Relaxed structures from a DFT study of CpH adsorbed on Rh(111)

They can include metastable forms and reference structures, such as a clean host or a free molecule. Learned potentials proposed many of the starting structures, and made any amorphous part.

A slab (C5H6Rh64), relaxed in rev-vdW-DF2 with the first 32 atoms held:
75
Lattice="10.7803 0 0 -5.3901 9.336 0 0 0 22.5" pbc="T T F"
Rh 0 1.556 6
Rh 2.695 1.556 6
Rh 5.39 1.556 6
Rh 8.085 1.556 6
Rh -1.347 3.89 6
Rh 1.347 3.89 6
Rh 4.043 3.89 6
Rh 6.738 3.89 6
Rh -2.695 6.224 6
Rh 0 6.224 6
Rh 2.695 6.224 6
Rh 5.39 6.224 6
Rh -4.043 8.558 6
Rh -1.348 8.558 6
Rh 1.348 8.558 6
Rh 4.043 8.558 6
Rh 1.347 0.778 8.2
Rh 4.043 0.778 8.2
Rh 6.738 0.778 8.2
Rh 9.433 0.778 8.2
Rh 0 3.112 8.2
Rh 2.695 3.112 8.2
Rh 5.39 3.112 8.2
Rh 8.085 3.112 8.2
Rh -1.347 5.446 8.2
Rh 1.347 5.446 8.2
Rh 4.043 5.446 8.2
Rh 6.738 5.446 8.2
Rh -2.695 7.78 8.2
Rh 0 7.78 8.2
Rh 2.695 7.78 8.2
Rh 5.39 7.78 8.2
Rh -0.006 0.017 10.367
Rh 2.69 0.003 10.367
Rh 8.077 0.003 10.365
Rh 4.034 2.34 10.361
Rh 6.736 2.34 10.361
Rh -1.349 2.355 10.38
Rh 1.339 2.355 10.379
Rh -2.691 4.672 10.366
Rh -0.005 4.666 10.391
Rh 2.681 4.672 10.364
Rh 5.384 4.673 10.364
Rh -4.036 7.002 10.365
Rh -1.335 6.99 10.384
Rh 1.326 6.99 10.384
Rh 4.027 7.003 10.365
Rh -0.006 9.333 10.363
Rh -0.009 1.554 12.53
Rh 2.7 1.552 12.527
Rh 5.383 1.561 12.526
Rh 8.064 1.551 12.526
Rh 4.047 3.894 12.526
Rh 6.712 3.894 12.525
Rh 2.715 6.247 12.516
Rh 5.379 6.237 12.528
Rh -2.737 6.251 12.518
Rh -4.055 8.568 12.531
Rh -1.355 8.575 12.528
Rh 1.336 8.573 12.528
Rh 4.038 8.567 12.53
Rh -1.395 3.888 12.612
Rh 1.375 3.884 12.618
Rh -0.009 6.208 12.704
C -1.21 4.232 14.692
C 1.174 4.223 14.696
C -0.732 5.633 14.704
C 0.706 5.627 14.705
H -0.025 2.345 14.857
H -2.189 4.038 15.145
H 1.319 6.448 15.084
H -1.339 6.458 15.084
C -0.022 3.405 15.181
H 2.151 4.023 15.152
H -0.024 3.388 16.295

A slab (C5H6Rh64), relaxed in rev-vdW-DF2 with the first 32 atoms held:
75
Lattice="10.7803 0 0 -5.3901 9.336 0 0 0 22.5" pbc="T T F"
Rh 0 1.556 6
Rh 2.695 1.556 6
Rh 5.39 1.556 6
Rh 8.085 1.556 6
Rh -1.347 3.89 6
Rh 1.347 3.89 6
Rh 4.043 3.89 6
Rh 6.738 3.89 6
Rh -2.695 6.224 6
Rh 0 6.224 6
Rh 2.695 6.224 6
Rh 5.39 6.224 6
Rh -4.043 8.558 6
Rh -1.348 8.558 6
Rh 1.348 8.558 6
Rh 4.043 8.558 6
Rh 1.347 0.778 8.2
Rh 4.043 0.778 8.2
Rh 6.738 0.778 8.2
Rh 9.433 0.778 8.2
Rh 0 3.112 8.2
Rh 2.695 3.112 8.2
Rh 5.39 3.112 8.2
Rh 8.085 3.112 8.2
Rh -1.347 5.446 8.2
Rh 1.347 5.446 8.2
Rh 4.043 5.446 8.2
Rh 6.738 5.446 8.2
Rh -2.695 7.78 8.2
Rh 0 7.78 8.2
Rh 2.695 7.78 8.2
Rh 5.39 7.78 8.2
Rh 2.69 0.003 10.36
Rh 5.392 0.004 10.359
Rh 8.081 0.026 10.395
Rh 10.77 0.011 10.367
Rh 1.333 2.337 10.367
Rh 4.043 2.336 10.359
Rh 6.743 2.334 10.37
Rh 9.417 2.343 10.39
Rh -2.692 4.663 10.37
Rh -0.025 4.658 10.395
Rh 2.684 4.67 10.36
Rh 5.404 4.66 10.366
Rh -1.35 6.999 10.359
Rh 1.343 7.004 10.363
Rh 4.035 7.011 10.36
Rh 6.737 7.001 10.359
Rh 0.034 1.536 12.536
Rh 5.364 1.545 12.519
Rh 2.707 1.558 12.522
Rh 1.37 3.905 12.521
Rh 4.036 3.895 12.525
Rh 6.704 3.91 12.514
Rh -0.002 6.242 12.529
Rh 2.693 6.225 12.528
Rh 5.383 6.227 12.525
Rh -2.699 6.252 12.519
Rh -4.038 8.547 12.522
Rh 4.041 8.531 12.521
Rh -1.353 8.561 12.527
Rh 1.331 8.551 12.529
Rh 8.082 1.536 12.729
Rh -1.332 3.903 12.729
H 0.126 1.484 14.519
C 7.72 2.468 14.689
C 8.459 3.748 14.69
C 8.665 1.392 14.782
C -0.916 3.47 14.782
H 6.678 2.4 15.005
H 7.995 4.685 15.005
C -0.746 1.987 15.052
H 8.403 0.42 15.203
H -0.206 4.184 15.203
H -0.458 1.821 16.113

A slab (C5H6Rh64), relaxed in rev-vdW-DF2 with the first 32 atoms held:
75
Lattice="10.7803 0 0 -5.3901 9.336 0 0 0 22.5" pbc="T T F"
Rh 0 1.556 6
Rh 2.695 1.556 6
Rh 5.39 1.556 6
Rh 8.085 1.556 6
Rh -1.347 3.89 6
Rh 1.347 3.89 6
Rh 4.043 3.89 6
Rh 6.738 3.89 6
Rh -2.695 6.224 6
Rh 0 6.224 6
Rh 2.695 6.224 6
Rh 5.39 6.224 6
Rh -4.043 8.558 6
Rh -1.348 8.558 6
Rh 1.348 8.558 6
Rh 4.043 8.558 6
Rh 1.347 0.778 8.2
Rh 4.043 0.778 8.2
Rh 6.738 0.778 8.2
Rh 9.433 0.778 8.2
Rh 0 3.112 8.2
Rh 2.695 3.112 8.2
Rh 5.39 3.112 8.2
Rh 8.085 3.112 8.2
Rh -1.347 5.446 8.2
Rh 1.347 5.446 8.2
Rh 4.043 5.446 8.2
Rh 6.738 5.446 8.2
Rh -2.695 7.78 8.2
Rh 0 7.78 8.2
Rh 2.695 7.78 8.2
Rh 5.39 7.78 8.2
Rh 2.691 0.003 10.367
Rh 8.085 0.005 10.391
Rh 1.33 2.33 10.367
Rh 4.046 2.329 10.364
Rh 6.736 2.328 10.366
Rh 9.414 2.324 10.38
Rh -0.006 4.673 10.365
Rh 2.686 4.681 10.365
Rh 5.383 4.67 10.364
Rh 8.079 4.667 10.361
Rh -1.348 7.008 10.363
Rh 1.347 7.026 10.384
Rh 4.033 7.012 10.364
Rh 6.728 7.006 10.361
Rh 0.017 9.331 10.384
Rh 5.368 9.333 10.379
Rh -0.003 1.565 12.53
Rh 2.681 1.561 12.531
Rh 5.346 1.579 12.517
Rh -1.354 3.91 12.526
Rh 1.338 3.889 12.53
Rh 4.026 3.893 12.528
Rh 6.721 3.91 12.525
Rh -2.703 6.227 12.525
Rh -0.019 6.226 12.528
Rh 2.685 6.195 12.516
Rh 5.389 6.218 12.526
Rh -4.036 8.556 12.527
Rh -1.366 8.555 12.529
Rh 8.061 1.597 12.614
Rh 4.063 8.538 12.616
Rh 1.357 8.573 12.703
C 6.887 0.125 14.705
C 7.848 1.252 14.693
C 2.237 8.228 14.704
C 3.682 8.542 14.697
H 10.075 1.195 14.855
H 5.869 0.224 15.091
H 7.515 2.192 15.147
H 1.844 7.279 15.075
C 9.166 0.652 15.18
H 4.353 7.804 15.15
H 9.182 0.665 16.295

A slab (C5H6Rh64), relaxed in rev-vdW-DF2 with the first 32 atoms held:
75
Lattice="10.7803 0 0 -5.3901 9.336 0 0 0 22.5" pbc="T T F"
Rh 0 1.556 6
Rh 2.695 1.556 6
Rh 5.39 1.556 6
Rh 8.085 1.556 6
Rh -1.347 3.89 6
Rh 1.347 3.89 6
Rh 4.043 3.89 6
Rh 6.738 3.89 6
Rh -2.695 6.224 6
Rh 0 6.224 6
Rh 2.695 6.224 6
Rh 5.39 6.224 6
Rh -4.043 8.558 6
Rh -1.348 8.558 6
Rh 1.348 8.558 6
Rh 4.043 8.558 6
Rh 1.347 0.778 8.2
Rh 4.043 0.778 8.2
Rh 6.738 0.778 8.2
Rh 9.433 0.778 8.2
Rh 0 3.112 8.2
Rh 2.695 3.112 8.2
Rh 5.39 3.112 8.2
Rh 8.085 3.112 8.2
Rh -1.347 5.446 8.2
Rh 1.347 5.446 8.2
Rh 4.043 5.446 8.2
Rh 6.738 5.446 8.2
Rh -2.695 7.78 8.2
Rh 0 7.78 8.2
Rh 2.695 7.78 8.2
Rh 5.39 7.78 8.2
Rh 5.382 0.01 10.392
Rh 8.062 0 10.372
Rh 10.773 0.002 10.369
Rh 1.355 2.327 10.37
Rh 4.057 2.322 10.391
Rh 6.729 2.332 10.37
Rh 9.415 2.328 10.371
Rh -0.005 4.677 10.36
Rh 2.69 4.67 10.366
Rh 5.383 4.669 10.357
Rh 8.08 4.672 10.361
Rh -4.044 7.009 10.361
Rh -1.348 7.013 10.367
Rh 1.336 7.022 10.372
Rh 4.032 7.009 10.363
Rh -2.679 9.334 10.378
Rh -0.014 1.56 12.531
Rh 2.66 1.568 12.529
Rh 8.1 1.578 12.526
Rh -1.353 3.894 12.528
Rh 1.333 3.895 12.53
Rh 4.023 3.926 12.525
Rh 6.734 3.922 12.519
Rh -2.711 6.227 12.528
Rh -0.01 6.196 12.515
Rh 2.687 6.228 12.528
Rh 5.38 6.232 12.525
Rh -4.065 8.556 12.527
Rh 4.035 8.559 12.53
Rh -1.364 8.539 12.623
Rh 1.32 8.535 12.619
Rh 5.38 1.615 12.689
C 0.619 8.852 14.614
C 6.274 0.958 14.656
C -0.861 8.69 14.675
H 2.953 0.94 14.817
C 5.045 1.678 14.805
H 7.259 1.371 14.899
H 1.283 8.152 15.139
C 3.97 0.684 15.189
H 5.02 2.703 15.182
H -1.236 7.776 15.152
H 3.877 0.65 16.298
